Relaxed structures from a DFT study of an O vacancy holding one H in amorphous Ga2O3

They can include metastable forms and reference structures, such as a clean host or a free molecule. Learned potentials proposed many of the starting structures, and made any amorphous part.

A periodic cell (Ga72HO107, charge +1), relaxed in r2SCAN:
180
Lattice="12.9476 0 0 0 12.9476 0 0 0 12.9476" pbc="T T T"
O 0.162 8.572 0.009
Ga 2.12 1.059 0.054
O 10.466 0.407 0.338
O 12.131 5.977 0.273
O 2.564 7.026 0.323
Ga 2.021 8.774 0.306
Ga 12.247 10.194 0.44
O 5.984 11.563 0.408
Ga 9.126 4.796 0.483
Ga 6.399 5.926 0.506
O 4.266 9.591 0.52
O 0.384 0.852 0.727
Ga 6.98 2.522 0.921
Ga 6.215 9.668 0.86
O 0.153 3.574 0.959
O 10.364 3.569 1.046
O 8.167 9.645 0.97
O 3.731 3.884 1.075
O 7.4 4.444 1.109
Ga 3.312 11.081 1.149
O 5.529 1.389 1.378
Ga 3.561 5.736 1.447
O 9.402 6.375 1.42
Ga 10.036 1.811 1.456
O 6.74 7.46 1.51
Ga 11.198 6.87 1.588
O 10.496 8.606 1.666
O 2.646 1.532 1.799
O 1.971 9.933 1.788
Ga 8.553 8 1.881
Ga 5.638 12.592 1.915
Ga 0.182 1.898 2.243
O 8.322 1.891 2.212
Ga 4.211 2.522 2.218
O 12.035 10.768 2.204
Ga 0.398 4.785 2.308
O 2.114 5.481 2.619
O 3.93 12.113 2.569
O 5.072 5.936 2.665
O 5.948 9.657 2.726
O 11.331 1.521 2.766
O 12.216 6.167 2.976
Ga 5.393 7.842 2.99
O 5.852 3.221 3.091
O 3.542 7.932 3.129
Ga 10.66 9.805 3.091
O 6.947 12.238 3.161
O 0.875 0.439 3.364
Ga 2.758 0.489 3.489
O 0.354 3.315 3.514
Ga 0.042 11.761 3.472
Ga 7.812 0.859 3.609
Ga 6.289 4.879 3.591
O 8.238 8.485 3.687
Ga 2.411 9.379 3.652
O 9.256 10.88 3.695
Ga 7.382 10.358 3.776
O 3.833 1.995 3.977
Ga 2.463 6.583 4.04
O 7.841 5.643 4.198
O 1.288 7.979 4.21
O 11.355 8.592 4.266
O 1.438 10.843 4.269
Ga 10.746 1.984 4.447
O 10.217 3.711 4.431
Ga 12.651 7.167 4.537
O 9.396 0.713 4.638
O 11.642 11.924 4.727
O 5.756 7.556 4.87
O 6.939 1.695 5.017
Ga 5.309 2.634 4.964
Ga 7.786 7.351 5.072
Ga 0.206 3.617 5.282
Ga 9.16 4.824 5.299
O 0.729 5.505 5.271
O 3.519 9.804 5.263
Ga 9.792 11.753 5.297
O 2.785 0.08 5.401
O 5.637 4.538 5.383
O 3.254 5.899 5.539
O 6.574 10.181 5.461
O 12.057 1.654 5.836
O 9.591 6.746 5.761
Ga 2.374 11.244 5.888
Ga 5.021 6.152 5.997
Ga 10.602 8.352 5.953
Ga 5.047 9.129 6.086
O 1.789 3.196 6.213
O 8.088 12.28 6.157
Ga 8.225 1.155 6.328
O 9.937 9.995 6.287
Ga 12.211 12.738 6.31
O 12.17 7.443 6.352
Ga 2.677 1.576 6.513
O 4.462 2.133 6.607
O 11.985 4.127 6.654
Ga 2.068 5.026 6.673
O 0.706 11.801 6.847
O 7.437 7.469 6.907
O 9.584 2.21 6.981
O 8.476 4.71 7.028
Ga 6.797 11.316 7.02
O 10.59 12.361 7.136
Ga 12.265 5.873 7.288
O 4.64 7.443 7.266
Ga 11.298 2.642 7.476
O 7.233 1.901 7.728
O 5.579 9.93 7.745
O 3.004 11.057 7.712
H 3.451 4.661 7.84
Ga 9.029 6.412 7.761
O 5.583 12.544 7.911
Ga 5.511 1.455 7.955
Ga 9.924 10.833 7.964
O 1.914 0.987 8.145
O 0.996 5.685 8.079
Ga 7.584 8.858 8.148
Ga 8.516 3.247 8.243
O 9.428 8.258 8.325
O 8.08 10.637 8.303
O 10.832 5.996 8.362
Ga 1.653 12.088 8.45
O 12.171 1.726 8.846
Ga 4.517 11.249 8.793
Ga 5.052 7.169 9.028
O 10.23 3.466 9.115
O 4.532 2.257 9.349
Ga 3.778 3.979 9.295
O 5.427 5.358 9.272
O 10.926 10.228 9.41
O 1.803 3.464 9.484
O 8.618 5.92 9.545
O 6.649 7.983 9.471
Ga 0.965 1.828 9.57
O 7.433 3.425 9.802
O 0.693 11.32 9.798
Ga 0.9 5.03 9.864
Ga 10.318 8.519 9.926
O 3.237 12.368 9.988
Ga 10.71 1.92 10.126
Ga 10.487 5.283 10.085
Ga 7.063 5.153 10.181
O 8.957 1.238 10.299
O 4.079 7.732 10.524
O 5.235 10.748 10.495
Ga 4.142 0.907 10.637
O 12.27 4.755 10.713
O 11.365 7.286 10.673
Ga 11.916 11.229 10.656
O 5.985 0.542 10.842
O 11.124 12.887 10.824
O 1.388 6.48 10.933
Ga 7.236 2.04 11.007
O 3.479 4.667 11.002
O 1.025 0.87 11.156
Ga 7.335 7.878 11.16
O 8.915 8.751 11.152
Ga 1.841 11.5 11.311
Ga 4.404 9.367 11.513
Ga 6.39 11.822 11.541
Ga 3.214 6.451 11.584
O 2.503 9.723 11.647
O 11.596 2.361 11.687
O 8.249 11.638 11.684
O 9.957 4.764 11.803
O 7.222 6.148 11.779
Ga 12.758 7.034 11.825
Ga 9.292 0.257 11.862
O 3.428 1.94 11.96
O 6.065 3.174 12.149
O 6.213 8.952 12.082
Ga 12.233 0.663 12.235
O 10.852 10.333 12.184
Ga 4.297 3.596 12.296
O 0.127 11.436 12.253
Ga 9.07 10.117 12.397
O 8.028 1.57 12.625
Ga 11.716 4.035 12.569
O 2.807 12.254 12.769
O 4.702 5.893 12.86

A periodic cell (Ga72HO107, charge +1), relaxed in HSE06:
180
Lattice="12.9476 0 0 0 12.9476 0 0 0 12.9476" pbc="T T T"
O 0.175 8.573 0.01
Ga 2.126 1.06 0.055
O 10.472 0.427 0.33
O 12.118 5.992 0.266
O 2.615 7.038 0.322
Ga 2.029 8.77 0.307
Ga 12.258 10.194 0.435
O 6.002 11.574 0.406
Ga 9.131 4.797 0.48
Ga 6.412 5.918 0.483
O 4.279 9.618 0.512
O 0.387 0.887 0.711
Ga 6.987 2.515 0.905
Ga 6.22 9.686 0.851
O 0.137 3.592 0.976
O 10.358 3.564 1.031
O 8.166 9.621 0.954
O 3.724 3.867 1.083
O 7.404 4.433 1.075
Ga 3.309 11.085 1.145
O 5.55 1.391 1.405
Ga 3.57 5.715 1.446
O 9.399 6.365 1.43
Ga 10.032 1.815 1.455
O 6.736 7.428 1.521
Ga 11.191 6.86 1.596
O 10.484 8.589 1.681
O 2.665 1.515 1.796
O 1.987 9.927 1.788
Ga 8.543 7.988 1.886
Ga 5.643 12.588 1.918
Ga 0.166 1.901 2.242
O 8.32 1.879 2.205
Ga 4.22 2.511 2.223
O 12.037 10.755 2.202
Ga 0.404 4.782 2.332
O 2.116 5.497 2.617
O 3.935 12.112 2.56
O 5.039 5.945 2.694
O 5.968 9.647 2.714
O 11.322 1.536 2.769
O 12.222 6.166 2.977
Ga 5.4 7.844 2.99
O 5.838 3.237 3.111
O 3.555 7.961 3.141
Ga 10.663 9.794 3.089
O 6.952 12.235 3.16
O 0.874 0.425 3.332
Ga 2.754 0.488 3.481
O 0.359 3.307 3.523
Ga 0.038 11.755 3.47
Ga 7.81 0.857 3.607
Ga 6.254 4.891 3.619
O 8.227 8.475 3.689
Ga 2.407 9.387 3.663
O 9.258 10.86 3.707
Ga 7.381 10.353 3.781
O 3.839 1.979 3.975
Ga 2.499 6.605 4.02
O 7.819 5.637 4.215
O 1.299 7.971 4.209
O 11.366 8.587 4.262
O 1.43 10.842 4.272
Ga 10.736 1.979 4.452
O 10.21 3.704 4.454
Ga 12.665 7.162 4.537
O 9.389 0.709 4.637
O 11.639 11.926 4.721
O 5.752 7.557 4.875
O 6.936 1.689 5.012
Ga 5.306 2.628 4.963
Ga 7.779 7.347 5.076
Ga 0.202 3.607 5.291
Ga 9.15 4.827 5.297
O 0.705 5.492 5.286
O 3.51 9.815 5.274
Ga 9.79 11.747 5.3
O 2.757 0.087 5.394
O 5.607 4.544 5.402
O 3.235 5.92 5.545
O 6.565 10.184 5.46
O 12.046 1.646 5.835
O 9.588 6.745 5.757
Ga 10.608 8.344 5.938
Ga 2.366 11.252 5.891
Ga 5.002 6.163 6.002
Ga 5.039 9.141 6.093
O 1.791 3.198 6.214
O 8.088 12.279 6.162
Ga 8.216 1.152 6.327
O 12.167 7.433 6.344
O 9.954 9.984 6.288
Ga 12.205 12.73 6.303
Ga 2.672 1.576 6.514
O 4.458 2.112 6.599
O 11.991 4.11 6.665
Ga 2.051 5.032 6.662
O 0.701 11.807 6.85
O 7.451 7.473 6.907
O 9.575 2.196 6.991
O 8.483 4.709 7.027
Ga 6.797 11.312 7.022
O 10.59 12.344 7.125
Ga 12.266 5.864 7.278
O 4.645 7.453 7.27
Ga 11.286 2.635 7.475
O 7.224 1.911 7.719
O 5.569 9.947 7.742
O 3.004 11.079 7.712
H 3.456 4.662 7.843
Ga 9.041 6.408 7.758
O 5.591 12.547 7.918
Ga 5.508 1.454 7.952
Ga 9.931 10.821 7.959
O 1.903 0.989 8.145
O 0.993 5.684 8.078
Ga 7.605 8.848 8.149
Ga 8.511 3.247 8.24
O 9.438 8.254 8.333
O 8.087 10.625 8.286
O 10.837 5.99 8.356
Ga 1.649 12.092 8.451
O 12.161 1.736 8.848
Ga 4.518 11.259 8.795
Ga 5.057 7.176 9.031
O 10.221 3.467 9.111
O 4.523 2.252 9.341
Ga 3.759 3.968 9.297
O 5.43 5.371 9.274
O 10.926 10.238 9.416
O 1.793 3.47 9.49
O 8.623 5.914 9.535
O 6.652 7.996 9.469
Ga 0.956 1.835 9.566
O 7.433 3.426 9.804
O 0.698 11.325 9.801
Ga 0.896 5.04 9.863
Ga 10.326 8.528 9.928
O 3.244 12.371 9.994
Ga 10.706 1.932 10.126
Ga 10.488 5.276 10.078
Ga 7.066 5.159 10.162
O 8.964 1.241 10.304
O 4.085 7.73 10.529
O 5.237 10.753 10.501
Ga 4.145 0.911 10.638
O 12.268 4.767 10.711
O 11.387 7.306 10.658
Ga 11.921 11.239 10.661
O 5.986 0.543 10.839
O 11.131 12.892 10.832
O 1.392 6.472 10.948
Ga 7.236 2.039 11.005
O 3.484 4.662 10.999
O 1.017 0.882 11.147
O 8.918 8.756 11.147
Ga 7.337 7.888 11.154
Ga 1.843 11.492 11.311
Ga 4.409 9.37 11.515
Ga 6.397 11.829 11.538
Ga 3.222 6.445 11.581
O 11.594 2.38 11.677
O 2.511 9.723 11.655
O 8.255 11.64 11.691
O 9.964 4.784 11.803
O 7.218 6.157 11.759
Ga 12.756 7.04 11.824
Ga 9.298 0.259 11.861
O 3.429 1.939 11.959
O 6.209 8.94 12.089
Ga 12.239 0.692 12.222
O 6.055 3.149 12.151
O 10.856 10.333 12.192
O 0.132 11.427 12.249
Ga 4.298 3.599 12.303
Ga 9.076 10.116 12.395
O 8.029 1.565 12.616
Ga 11.714 4.049 12.57
O 2.794 12.253 12.769
O 4.712 5.839 12.859

A periodic cell (Ga72HO107, net moment 1 μB), relaxed in r2SCAN:
180
Lattice="12.9476 0 0 0 12.9476 0 0 0 12.9476" pbc="T T T"
O 12.08 6.028 0.168
O 10.504 0.469 0.33
Ga 1.988 8.751 0.274
O 5.928 11.536 0.346
Ga 9.176 4.886 0.43
O 2.485 6.992 0.426
Ga 12.237 10.242 0.378
O 4.281 9.525 0.514
Ga 6.39 5.963 0.576
O 0.398 0.926 0.684
Ga 6.24 9.66 0.85
Ga 6.991 2.617 1.034
O 0.206 3.662 1.013
O 10.427 3.67 1.019
O 7.488 4.523 1.034
O 8.194 9.707 1.006
O 3.66 3.875 1.093
Ga 3.34 11.059 1.051
O 5.533 1.33 1.181
Ga 10.12 1.909 1.427
O 9.416 6.443 1.433
Ga 3.548 5.728 1.537
Ga 11.214 6.95 1.504
O 6.704 7.563 1.495
O 10.524 8.689 1.555
O 1.956 9.959 1.705
O 2.628 1.533 1.771
Ga 5.655 12.597 1.847
Ga 8.545 8.039 1.899
Ga 4.269 2.439 2.085
O 12.032 10.848 2.132
Ga 0.267 1.986 2.223
O 8.435 1.956 2.21
Ga 0.449 4.837 2.401
O 3.942 12.06 2.487
O 5.973 3.218 2.699
O 5.09 5.982 2.667
O 5.941 9.746 2.698
O 11.403 1.629 2.751
O 2.185 5.479 2.781
O 12.247 6.267 2.862
Ga 5.348 7.907 2.999
Ga 10.669 9.873 2.993
O 7.022 12.289 3.044
O 3.5 7.95 3.13
O 0.878 0.482 3.316
Ga 2.762 0.392 3.389
Ga 0.018 11.828 3.417
Ga 7.995 0.822 3.532
O 0.378 3.368 3.605
Ga 6.066 4.765 3.631
Ga 2.382 9.427 3.551
O 9.283 10.937 3.635
O 8.23 8.483 3.709
Ga 7.437 10.4 3.667
O 4.101 1.67 3.782
Ga 2.399 6.638 4.225
O 1.265 8.114 4.237
O 11.284 8.617 4.155
O 1.421 10.906 4.174
O 7.556 5.545 4.35
Ga 12.622 7.253 4.446
Ga 10.876 2.071 4.457
O 10.185 3.746 4.547
O 9.522 0.74 4.629
O 11.665 11.875 4.72
O 5.736 7.849 4.831
O 7.111 1.722 4.906
Ga 5.372 2.223 4.939
O 5.121 4.069 5.096
O 0.756 5.744 5.075
Ga 7.554 7.32 5.09
O 3.491 9.917 5.147
O 2.737 0.06 5.318
Ga 0.618 3.928 5.326
Ga 9.021 4.824 5.319
O 6.587 10.483 5.332
Ga 9.822 11.748 5.288
O 9.409 6.742 5.7
Ga 5.133 9.382 5.726
O 3.233 6.183 5.847
Ga 10.436 8.311 5.779
Ga 2.31 11.254 5.836
O 12.076 1.583 5.881
O 2.249 3.232 5.95
Ga 3.705 4.441 6.189
O 12.015 7.446 6.234
O 9.831 9.958 6.213
O 8.173 12.348 6.174
Ga 8.338 1.211 6.292
Ga 12.205 12.696 6.317
Ga 2.707 1.48 6.481
O 4.546 1.791 6.564
O 12.304 4.114 6.692
O 7.297 7.423 6.949
O 0.724 11.792 6.852
O 9.665 2.225 7.039
Ga 6.852 11.388 6.985
O 8.391 4.694 7.067
O 10.609 12.257 7.14
Ga 12.195 5.919 7.221
Ga 11.422 2.656 7.412
Ga 2.308 6.981 7.408
H 4.215 4.054 7.638
O 5.548 9.808 7.56
O 7.257 1.929 7.66
O 3.019 11.091 7.661
Ga 8.884 6.432 7.774
Ga 9.862 10.732 7.92
O 5.652 12.493 7.955
O 1.898 1.038 8.094
Ga 5.575 1.427 8.05
O 0.82 6.081 8.144
Ga 7.362 8.853 8.112
O 10.718 5.977 8.24
Ga 8.565 3.245 8.267
O 9.274 8.288 8.334
O 8.003 10.612 8.277
Ga 1.687 12.132 8.452
O 3.465 6.188 8.613
Ga 4.522 11.203 8.731
O 12.23 1.802 8.854
O 10.277 3.511 9.117
O 4.521 2.273 9.342
O 1.861 3.642 9.259
Ga 3.838 4.165 9.326
Ga 4.962 6.905 9.367
O 10.897 10.222 9.379
Ga 1.03 1.982 9.525
O 6.475 7.958 9.476
O 5.548 5.185 9.61
O 8.599 5.959 9.599
O 7.536 3.361 9.842
Ga 0.939 5.181 9.786
O 0.696 11.338 9.766
Ga 10.248 8.523 9.878
O 3.223 12.389 9.943
Ga 10.518 5.316 10.021
Ga 10.736 1.963 10.117
O 8.992 1.249 10.332
Ga 7.207 5.043 10.403
O 5.215 10.732 10.422
O 11.351 7.291 10.547
Ga 4.137 0.931 10.621
Ga 11.896 11.268 10.598
O 12.324 4.8 10.652
O 5.989 0.534 10.816
O 4.138 7.704 10.821
O 11.178 12.946 10.791
O 1.381 6.589 10.941
O 1.072 1.006 11.103
Ga 7.217 2.034 11.073
O 3.35 4.657 11.091
Ga 7.318 7.894 11.118
O 8.91 8.755 11.158
Ga 1.841 11.493 11.281
Ga 4.435 9.388 11.544
Ga 6.392 11.796 11.497
O 11.617 2.427 11.686
O 9.971 4.805 11.742
Ga 3.135 6.423 11.705
Ga 12.714 7.083 11.744
O 2.512 9.746 11.651
O 8.254 11.671 11.692
Ga 9.283 0.309 11.904
O 7.253 6.224 11.867
O 3.481 1.961 11.97
O 6.318 9.11 12.024
O 6.087 3.271 12.126
O 10.838 10.394 12.132
Ga 12.262 0.722 12.191
O 0.128 11.488 12.207
Ga 4.312 3.656 12.322
Ga 9.061 10.134 12.389
Ga 11.76 4.105 12.545
O 8.017 1.609 12.677
O 2.81 12.275 12.715
Ga 2.129 1.095 12.945
O 4.688 5.865 12.932
O 0.13 8.611 12.89

A periodic cell (Ga72HO107, net moment 1 μB), relaxed in HSE06:
180
Lattice="12.9476 0 0 0 12.9476 0 0 0 12.9476" pbc="T T T"
O 12.072 6.036 0.171
O 10.507 0.494 0.32
Ga 1.981 8.747 0.278
O 5.944 11.54 0.344
Ga 9.179 4.889 0.428
O 2.513 7.002 0.428
Ga 12.235 10.239 0.375
O 4.291 9.548 0.508
Ga 6.4 5.963 0.55
O 0.399 0.951 0.669
Ga 6.242 9.667 0.845
Ga 6.989 2.618 1.031
O 0.188 3.671 1.026
O 10.418 3.667 1.007
O 7.489 4.524 1.006
O 8.191 9.687 0.991
O 3.656 3.866 1.1
Ga 3.333 11.057 1.052
O 5.547 1.325 1.201
Ga 10.113 1.914 1.429
O 9.412 6.44 1.433
Ga 3.556 5.717 1.543
Ga 11.206 6.943 1.512
O 6.699 7.54 1.502
O 10.513 8.676 1.571
O 1.968 9.948 1.71
O 2.645 1.521 1.763
Ga 5.659 12.588 1.848
Ga 8.536 8.031 1.901
Ga 4.279 2.432 2.084
O 12.033 10.834 2.132
O 8.429 1.944 2.207
Ga 0.249 1.989 2.22
Ga 0.45 4.837 2.414
O 3.944 12.061 2.477
O 5.973 3.235 2.685
O 5.065 5.986 2.701
O 5.956 9.733 2.691
O 11.393 1.645 2.755
O 2.179 5.495 2.771
O 12.245 6.265 2.865
Ga 5.348 7.905 3.006
Ga 10.671 9.864 2.995
O 7.028 12.281 3.038
O 3.504 7.962 3.152
O 0.878 0.468 3.281
Ga 2.761 0.398 3.378
Ga 0.019 11.819 3.414
Ga 7.989 0.817 3.532
O 0.392 3.362 3.606
Ga 6.053 4.765 3.637
Ga 2.381 9.427 3.564
O 9.285 10.921 3.647
O 8.225 8.476 3.708
Ga 7.438 10.396 3.669
O 4.107 1.667 3.778
Ga 2.407 6.641 4.221
O 1.27 8.109 4.244
O 11.294 8.615 4.156
O 1.417 10.903 4.179
O 7.541 5.543 4.363
Ga 12.63 7.249 4.443
Ga 10.86 2.064 4.462
O 9.512 0.734 4.628
O 10.164 3.731 4.565
O 11.665 11.88 4.714
O 5.741 7.869 4.837
O 7.098 1.701 4.906
Ga 5.365 2.211 4.948
O 5.117 4.054 5.099
O 0.762 5.738 5.062
Ga 7.551 7.32 5.09
O 3.492 9.934 5.152
O 2.714 0.074 5.309
Ga 0.623 3.93 5.324
Ga 9.013 4.831 5.32
O 6.584 10.501 5.327
Ga 9.824 11.739 5.294
O 9.409 6.741 5.694
Ga 5.135 9.401 5.723
O 3.227 6.172 5.845
Ga 10.444 8.302 5.771
Ga 2.31 11.266 5.835
O 12.06 1.574 5.88
O 2.247 3.231 5.956
Ga 3.704 4.438 6.189
O 12.014 7.427 6.224
O 9.848 9.946 6.217
O 8.182 12.347 6.187
Ga 8.334 1.209 6.293
Ga 12.204 12.688 6.311
Ga 2.702 1.48 6.484
O 4.54 1.773 6.565
O 12.304 4.111 6.684
O 7.316 7.429 6.945
O 0.729 11.802 6.853
Ga 6.858 11.388 6.989
O 9.66 2.215 7.051
O 8.4 4.697 7.069
O 10.617 12.238 7.133
Ga 12.196 5.913 7.224
Ga 11.418 2.654 7.402
Ga 2.308 6.973 7.406
H 4.224 4.042 7.635
O 5.556 9.821 7.554
O 7.251 1.94 7.651
O 3.027 11.11 7.661
Ga 8.893 6.435 7.771
Ga 9.869 10.72 7.919
Ga 5.576 1.429 8.048
O 5.665 12.496 7.964
O 1.893 1.039 8.096
O 0.819 6.079 8.146
Ga 7.368 8.849 8.111
O 10.723 5.98 8.242
Ga 8.563 3.248 8.267
O 9.277 8.288 8.343
O 8.011 10.602 8.266
Ga 1.691 12.133 8.456
O 3.469 6.184 8.608
Ga 4.529 11.215 8.734
O 12.225 1.824 8.852
O 10.269 3.518 9.115
O 4.521 2.272 9.337
O 1.86 3.647 9.278
Ga 3.837 4.166 9.329
Ga 4.958 6.902 9.373
O 10.9 10.228 9.386
Ga 1.024 1.988 9.52
O 6.471 7.956 9.467
O 5.548 5.184 9.597
O 8.605 5.957 9.588
O 7.537 3.362 9.849
Ga 0.937 5.187 9.79
O 0.703 11.342 9.768
Ga 10.251 8.53 9.882
O 3.231 12.393 9.946
Ga 10.519 5.316 10.019
Ga 10.733 1.978 10.113
O 9.001 1.257 10.339
Ga 7.209 5.053 10.375
O 5.215 10.735 10.428
O 11.356 7.306 10.548
Ga 4.139 0.935 10.619
Ga 11.9 11.277 10.604
O 12.323 4.819 10.655
O 11.191 0.006 10.795
O 5.989 0.538 10.819
O 4.139 7.699 10.826
O 1.382 6.581 10.956
O 1.066 1.02 11.097
Ga 7.21 2.04 11.081
O 3.366 4.66 11.094
Ga 7.316 7.904 11.108
O 8.903 8.766 11.149
Ga 1.838 11.476 11.284
Ga 4.436 9.386 11.547
Ga 6.394 11.803 11.497
O 11.617 2.448 11.673
O 9.977 4.824 11.744
Ga 3.139 6.42 11.711
Ga 12.709 7.08 11.744
O 2.515 9.738 11.66
O 8.255 11.68 11.698
O 7.241 6.23 11.839
Ga 9.282 0.32 11.906
O 3.477 1.955 11.968
O 6.311 9.098 12.026
O 6.073 3.25 12.14
O 10.834 10.398 12.14
Ga 12.267 0.755 12.175
O 0.131 11.467 12.2
Ga 4.305 3.649 12.33
Ga 9.059 10.137 12.384
Ga 11.755 4.117 12.549
O 8.018 1.614 12.674
O 2.795 12.266 12.715
Ga 2.132 1.088 12.945
O 4.692 5.844 12.944
O 0.129 8.607 12.893

A periodic cell (Ga72HO107, charge -1), relaxed in r2SCAN:
180
Lattice="12.9476 0 0 0 12.9476 0 0 0 12.9476" pbc="T T T"
Ga 2.089 1.054 0.06
O 10.431 0.49 0.342
O 12.104 5.975 0.259
O 2.561 7.016 0.319
Ga 1.965 8.747 0.292
Ga 9.133 4.867 0.423
Ga 12.189 10.145 0.445
O 5.95 11.505 0.444
Ga 6.338 5.972 0.516
O 4.244 9.543 0.536
O 0.35 0.875 0.731
Ga 6.195 9.603 0.892
Ga 6.895 2.578 0.98
O 0.147 3.597 1.011
O 10.36 3.627 1.031
O 3.583 3.886 1.046
O 7.441 4.54 1.013
O 8.165 9.699 0.992
O 5.434 1.256 1.193
Ga 3.278 11.028 1.155
O 9.414 6.437 1.39
O 6.724 7.568 1.43
Ga 10.04 1.885 1.493
Ga 3.506 5.741 1.47
Ga 11.208 6.922 1.551
O 10.518 8.667 1.639
O 2.575 1.538 1.817
O 1.956 9.865 1.803
Ga 8.545 8.034 1.859
Ga 5.596 12.558 1.928
Ga 4.215 2.462 2.077
O 8.331 1.862 2.206
O 12.017 10.786 2.198
Ga 0.224 1.918 2.264
Ga 0.41 4.804 2.369
O 5.175 5.936 2.451
O 5.955 3.193 2.561
O 3.885 12.058 2.58
O 2.121 5.499 2.711
O 11.355 1.556 2.772
O 5.903 9.632 2.768
O 12.198 6.213 2.93
Ga 5.36 7.802 3.046
Ga 10.64 9.839 3.096
O 3.53 7.818 3.231
O 6.906 12.226 3.187
O 0.869 0.42 3.371
Ga 6.277 4.751 3.411
Ga 2.759 0.449 3.477
Ga 0.051 11.735 3.474
Ga 7.832 0.824 3.59
O 0.391 3.315 3.57
O 8.215 8.452 3.677
Ga 2.433 9.305 3.676
O 9.211 10.879 3.708
O 4.014 1.838 3.843
Ga 7.339 10.322 3.808
O 7.765 5.546 4.205
O 1.459 10.825 4.243
Ga 2.342 6.447 4.314
O 1.292 7.99 4.297
O 11.319 8.608 4.256
O 10.181 3.665 4.432
Ga 10.803 1.974 4.472
Ga 12.62 7.2 4.51
O 9.408 0.712 4.645
O 11.625 11.875 4.713
O 6.956 1.752 4.944
O 5.314 4.335 4.915
O 5.76 7.436 4.883
Ga 5.251 2.515 5.02
Ga 7.721 7.29 5.05
O 0.686 5.623 5.128
Ga 0.415 3.792 5.315
Ga 9.139 4.801 5.277
O 3.534 9.826 5.265
Ga 9.759 11.756 5.307
O 2.743 0.087 5.401
O 6.558 10.148 5.501
O 9.573 6.715 5.7
O 3.239 5.807 5.792
O 12.045 1.573 5.871
Ga 10.562 8.33 5.94
Ga 2.372 11.229 5.873
Ga 5.076 5.994 6.094
O 8.037 12.321 6.149
Ga 5.005 9.11 6.175
Ga 8.218 1.202 6.301
O 1.897 3.213 6.272
O 12.139 7.448 6.346
O 9.909 9.984 6.272
Ga 12.196 12.683 6.303
Ga 2.628 1.526 6.578
O 4.434 2.028 6.633
O 12.075 4.106 6.631
O 0.679 11.719 6.834
O 7.517 7.539 6.893
O 9.594 2.195 7.023
O 8.525 4.711 7.03
Ga 6.78 11.334 7.043
H 5.995 5.351 7.126
O 10.566 12.33 7.12
Ga 2.543 4.777 7.242
Ga 12.366 5.872 7.269
O 4.554 7.607 7.271
Ga 11.342 2.62 7.433
O 7.209 1.999 7.667
Ga 9.073 6.423 7.73
O 3.006 11.091 7.713
O 5.565 10.025 7.786
Ga 5.523 1.493 8.021
Ga 9.935 10.806 7.957
O 5.609 12.596 7.972
O 1.049 5.635 8.108
Ga 7.637 8.881 8.138
O 1.813 0.936 8.152
Ga 8.541 3.272 8.263
O 10.886 5.992 8.32
O 9.482 8.285 8.317
O 8.098 10.662 8.306
Ga 1.606 12.04 8.445
O 12.087 1.638 8.835
Ga 4.504 11.315 8.824
Ga 5.04 7.276 8.986
O 10.258 3.505 9.12
Ga 3.936 4.176 9.168
O 4.571 2.346 9.38
O 5.43 5.492 9.441
O 6.662 8.041 9.447
O 10.932 10.251 9.419
O 1.621 3.366 9.522
O 8.651 5.967 9.523
Ga 0.86 1.758 9.609
O 7.424 3.481 9.807
O 0.664 11.295 9.81
Ga 0.942 4.994 9.906
Ga 10.3 8.56 9.946
O 3.221 12.429 9.996
Ga 10.678 1.944 10.123
Ga 10.514 5.329 10.063
Ga 7.107 5.223 10.207
O 8.922 1.3 10.317
O 4.078 7.793 10.532
O 5.186 10.805 10.533
Ga 4.108 0.992 10.638
O 11.301 7.299 10.685
Ga 11.887 11.251 10.691
O 12.29 4.877 10.787
O 5.948 0.586 10.877
O 3.352 4.682 10.913
O 1.391 6.533 10.904
O 11.081 12.9 10.858
Ga 7.152 2.127 11.049
Ga 7.302 7.939 11.149
O 8.876 8.831 11.129
O 0.983 0.756 11.174
Ga 1.793 11.552 11.333
Ga 3.216 6.469 11.55
Ga 4.373 9.404 11.531
O 11.648 2.398 11.647
Ga 6.328 11.865 11.599
O 2.468 9.761 11.679
O 8.2 11.715 11.722
O 9.948 4.763 11.754
O 7.231 6.226 11.793
Ga 12.731 6.964 11.773
Ga 9.219 0.347 11.897
O 3.349 1.982 11.963
O 6.209 9.033 12.06
O 5.974 3.222 12.154
O 10.805 10.35 12.186
Ga 12.179 0.681 12.261
Ga 4.208 3.694 12.258
O 0.089 11.4 12.281
Ga 9.017 10.181 12.397
O 7.984 1.677 12.642
Ga 11.72 4.058 12.582
O 4.659 5.818 12.783
O 2.776 12.248 12.809
O 0.111 8.533 12.945
